Relaxed structures from a DFT study of interstitial F in amorphous In-Ga-Zn oxide (In:Ga:Zn = 5:1:6)

They can include metastable forms and reference structures, such as a clean host or a free molecule. Learned potentials proposed many of the starting structures, and made any amorphous part.

A periodic cell (FGa6In30O90Zn36, charge -1), relaxed in r2SCAN:
163
Lattice="12.7547 0 0 0 12.7547 0 0 0 12.7547" pbc="T T T"
Zn 2.754 8.346 0.014
In 1.343 11.644 0.046
O 7.311 0.919 0.126
O 2.034 1.065 0.28
In 8.817 2.51 0.258
Zn 10.256 6.182 0.307
Zn 4.84 10.222 0.31
O 0.931 4.38 0.46
O 6.925 3.494 0.55
Zn 9.768 9.491 0.56
In 11.807 3.482 0.766
O 3.267 11.338 1.118
In 6.352 5.311 1.338
O 6.893 7.426 1.413
O 9.23 11.258 1.384
Zn 3.014 4.604 1.482
O 9.992 7.752 1.513
O 4.748 1.21 1.636
O 6.262 10.222 1.632
O 12.753 12.101 1.648
O 0.379 7.781 1.691
Zn 0.554 5.802 1.771
O 3.579 8.578 1.807
In 10.65 0.342 1.895
In 6.776 1.144 2.117
In 1.232 1.284 2.184
O 12.069 2.025 2.162
O 11.52 5.165 2.195
O 8.923 1.829 2.308
O 4.733 4.861 2.574
O 2.352 2.939 2.724
O 8.024 5.12 2.691
In 5.466 8.592 2.691
Zn 7.884 10.595 2.733
O 2.137 5.747 2.877
Ga 3.065 11.02 2.893
In 8.404 7.136 2.977
In 11.508 7.852 3.066
In 2.026 7.874 3.181
In 4.367 2.652 3.306
O 7.232 12.307 3.466
O 6.404 2.594 3.565
O 11.254 9.787 3.634
O 1.735 9.955 3.606
In 12.724 11.25 3.575
O 1.97 12.564 3.554
In 8.302 3.325 3.763
O 8.328 9.068 3.781
O 10.771 12.595 3.857
Ga 11.236 4.916 4.03
O 4.481 10.563 4.025
O 6.22 7.169 4.069
Zn 1.724 4.125 4.164
O 10.229 6.582 4.215
Zn 8.815 0.144 4.49
In 4.471 5.826 4.519
O 0.321 7.606 4.549
Zn 5.58 12.173 4.535
O 3.545 7.731 4.627
O 4.332 0.986 4.701
O 10.085 3.701 4.683
O 0.086 4.683 4.908
Zn 9.69 9.864 4.934
O 3.582 3.983 4.954
Ga 2.651 0.398 5.194
O 8.323 1.754 5.47
Zn 12.65 9.204 5.647
In 3.35 9.593 5.68
O 12.703 11.267 5.703
Zn 11.111 12.323 5.802
O 1.808 1.854 5.892
O 9.295 11.549 5.873
Zn 0.482 6.282 6.019
Zn 10.013 7.078 6.136
In 6.505 7.706 6.057
Zn 10.007 2.446 6.212
O 10.784 8.885 6.263
O 2.974 11.702 6.34
F 7.701 9.373 6.45
O 6.227 12.286 6.379
Zn 3.47 2.771 6.484
O 5.105 6.154 6.615
O 1.543 9.295 6.731
O 11.265 1.167 6.81
O 8.212 6.697 6.807
In 6.683 1.607 6.861
O 6.578 3.668 6.925
O 4.982 8.915 6.913
O 11.51 6.232 7.007
Zn 7.837 11.368 7.075
Zn 0.349 1.908 7.182
Zn 8.153 4.748 7.261
Zn 1.193 11.295 7.316
Zn 4.517 12.253 7.418
O 1.81 6.423 7.457
O 9.728 3.757 7.605
Zn 3.693 7.149 7.633
O 4.579 1.437 7.727
Ga 11.245 4.703 7.896
O 0.048 3.662 8.114
O 3.474 3.761 8.119
Zn 10.938 9.077 8.113
O 0.583 0.255 8.213
In 5.472 4.774 8.313
Zn 1.324 8.212 8.39
Zn 1.861 4.765 8.491
Zn 5.923 9.588 8.482
Zn 11.399 12.743 8.477
O 7.4 0.837 8.662
O 7.49 10.672 8.819
Zn 8.017 7.224 8.87
O 4.777 11.175 9.012
O 7.564 5.336 9.123
O 3.162 8.497 9.072
O 10.858 10.893 9.051
O 1.368 10.748 9.24
Ga 4.025 2.262 9.346
O 9.6 8.243 9.34
O 12.39 8.367 9.317
O 4.28 6.133 9.385
O 10.729 1.255 9.767
O 10.949 5.111 9.755
O 6.555 8.174 9.828
Zn 1.549 0.103 9.893
Zn 8.843 1.155 9.861
In 6.364 12.262 9.974
O 2.384 1.867 10.058
O 5.116 3.655 10.136
Zn 12.418 3.724 10.075
In 3.195 10.292 10.149
Zn 4.674 7.813 10.222
In 9.082 10.189 10.162
Zn 11.047 7.153 10.262
O 1.473 4.594 10.421
In 12.462 10.255 10.415
In 8.997 4.688 10.56
O 5.042 1.135 10.743
O 8.438 12.126 10.842
O 8.244 2.771 10.901
O 12.723 12.297 11.244
In 4.02 5.272 11.286
O 2.81 11.998 11.26
Ga 11.55 0.949 11.354
O 12.503 2.545 11.595
In 6.19 2.647 11.605
O 8.902 6.488 11.624
O 4.211 9.086 11.634
Zn 0.89 5.883 11.742
In 1.898 2.856 11.842
O 11.076 9.589 11.87
O 11.933 6.718 11.982
In 7.183 7.649 11.967
O 8.181 9.523 12.03
O 5.691 11.61 11.967
O 5.78 6.067 12.131
O 1.228 9.601 12.123
O 2.613 6.516 12.289
In 4.119 0.318 12.596
O 3.685 3.696 12.615
O 10.073 4.197 12.633
O 10.39 1.088 12.743
Zn 12.466 8.471 12.74
In 7.668 11.577 12.727

A periodic cell (FGa6In30O90Zn36, charge -1), relaxed in HSE06:
163
Lattice="12.7547 0 0 0 12.7547 0 0 0 12.7547" pbc="T T T"
Zn 2.77 8.35 0.017
O 7.337 0.94 0.122
In 1.357 11.641 0.051
O 2.043 1.073 0.278
In 8.833 2.523 0.261
Zn 10.278 6.188 0.287
Zn 4.844 10.262 0.306
O 6.95 3.527 0.496
O 0.937 4.394 0.463
Zn 9.766 9.491 0.546
In 11.827 3.498 0.775
O 3.267 11.344 1.134
In 6.361 5.297 1.346
O 6.926 7.397 1.407
O 9.202 11.247 1.374
Zn 3.014 4.582 1.5
O 10.01 7.746 1.512
O 4.765 1.223 1.616
O 0.013 12.109 1.648
O 0.376 7.77 1.707
O 6.23 10.172 1.65
Zn 0.561 5.802 1.789
O 3.572 8.517 1.826
In 10.663 0.371 1.896
In 6.78 1.139 2.101
O 12.094 2.022 2.137
In 1.248 1.279 2.174
O 11.536 5.149 2.21
O 8.925 1.841 2.297
O 4.739 4.867 2.574
In 5.473 8.518 2.623
O 2.366 2.922 2.732
O 8.007 5.126 2.718
Zn 7.852 10.578 2.716
O 2.144 5.745 2.889
Ga 3.05 11.032 2.908
In 8.432 7.13 2.958
In 11.512 7.853 3.07
In 2.017 7.874 3.202
In 4.378 2.651 3.311
O 7.211 12.306 3.445
O 6.414 2.606 3.516
O 11.272 9.779 3.639
O 1.706 9.956 3.556
In 12.721 11.247 3.556
O 1.964 12.576 3.559
In 8.306 3.321 3.75
O 8.35 9.049 3.753
O 10.749 12.591 3.83
Ga 11.242 4.909 4.036
O 6.169 7.176 4.068
O 4.431 10.594 4.063
Zn 1.732 4.118 4.168
O 10.239 6.577 4.209
Zn 8.786 0.141 4.485
In 4.442 5.835 4.516
Zn 5.568 12.181 4.54
O 0.312 7.607 4.553
O 4.325 1 4.697
O 10.087 3.684 4.655
O 3.482 7.709 4.685
O 3.596 3.984 4.95
O 0.091 4.682 4.909
Zn 9.695 9.855 4.922
Ga 2.652 0.402 5.194
O 8.303 1.756 5.468
Zn 12.647 9.22 5.631
In 3.36 9.593 5.696
O 12.704 11.279 5.677
Zn 11.105 12.328 5.769
O 1.817 1.852 5.906
O 9.288 11.543 5.852
Zn 0.47 6.283 6.028
In 6.48 7.691 6.048
Zn 10.008 7.079 6.132
Zn 9.999 2.442 6.2
O 10.782 8.885 6.271
O 2.975 11.717 6.349
F 7.662 9.369 6.406
O 6.228 12.309 6.382
Zn 3.476 2.776 6.491
O 5.098 6.143 6.616
O 1.545 9.316 6.726
O 11.251 1.152 6.807
O 8.192 6.707 6.804
In 6.695 1.61 6.892
O 4.982 8.908 6.912
O 6.569 3.66 6.957
O 11.495 6.223 7.01
Zn 7.82 11.343 7.043
Zn 0.338 1.894 7.176
Zn 8.139 4.754 7.273
Zn 1.196 11.302 7.314
Zn 4.518 12.268 7.424
O 1.797 6.424 7.478
O 9.723 3.765 7.575
Zn 3.685 7.131 7.642
O 4.588 1.447 7.743
Ga 11.235 4.696 7.896
O 0.025 3.65 8.113
O 3.472 3.761 8.132
Zn 10.939 9.086 8.122
O 0.58 0.248 8.219
In 5.46 4.773 8.322
Zn 1.337 8.231 8.389
Zn 1.847 4.755 8.502
Zn 5.908 9.587 8.491
Zn 11.402 12.747 8.49
O 7.387 0.853 8.692
O 7.485 10.67 8.801
Zn 8.009 7.228 8.865
O 4.778 11.184 9.024
O 7.566 5.338 9.133
O 3.179 8.511 9.072
O 10.852 10.89 9.072
O 9.598 8.243 9.345
O 12.398 8.384 9.318
O 1.368 10.749 9.26
Ga 4.031 2.268 9.357
O 4.291 6.126 9.403
O 10.739 1.245 9.79
O 10.928 5.103 9.751
O 6.548 8.173 9.836
Zn 1.547 0.101 9.905
Zn 8.852 1.154 9.87
In 6.362 12.259 9.973
O 2.404 1.856 10.078
O 5.13 3.652 10.145
Zn 12.39 3.704 10.076
In 9.062 10.181 10.14
Zn 11.07 7.154 10.246
Zn 4.663 7.815 10.242
In 3.193 10.298 10.153
O 1.429 4.564 10.417
In 12.46 10.259 10.428
In 8.992 4.698 10.56
O 5.056 1.139 10.758
O 8.432 12.114 10.819
O 8.276 2.782 10.901
In 4.054 5.272 11.303
O 2.825 11.993 11.277
O 12.731 12.296 11.259
Ga 11.558 0.943 11.376
O 12.501 2.539 11.615
In 6.234 2.632 11.577
O 8.893 6.472 11.635
O 4.212 9.116 11.638
Zn 0.909 5.878 11.732
In 1.892 2.863 11.835
O 11.102 9.591 11.888
O 11.947 6.72 11.969
In 7.198 7.644 11.961
O 8.181 9.521 12.01
O 5.725 11.639 11.986
O 1.234 9.612 12.138
O 5.773 6.1 12.157
O 2.629 6.545 12.211
In 4.118 0.335 12.594
O 3.657 3.714 12.607
O 10.095 4.188 12.647
O 10.375 1.064 12.746
Zn 12.484 8.466 12.747
In 7.704 11.604 12.702
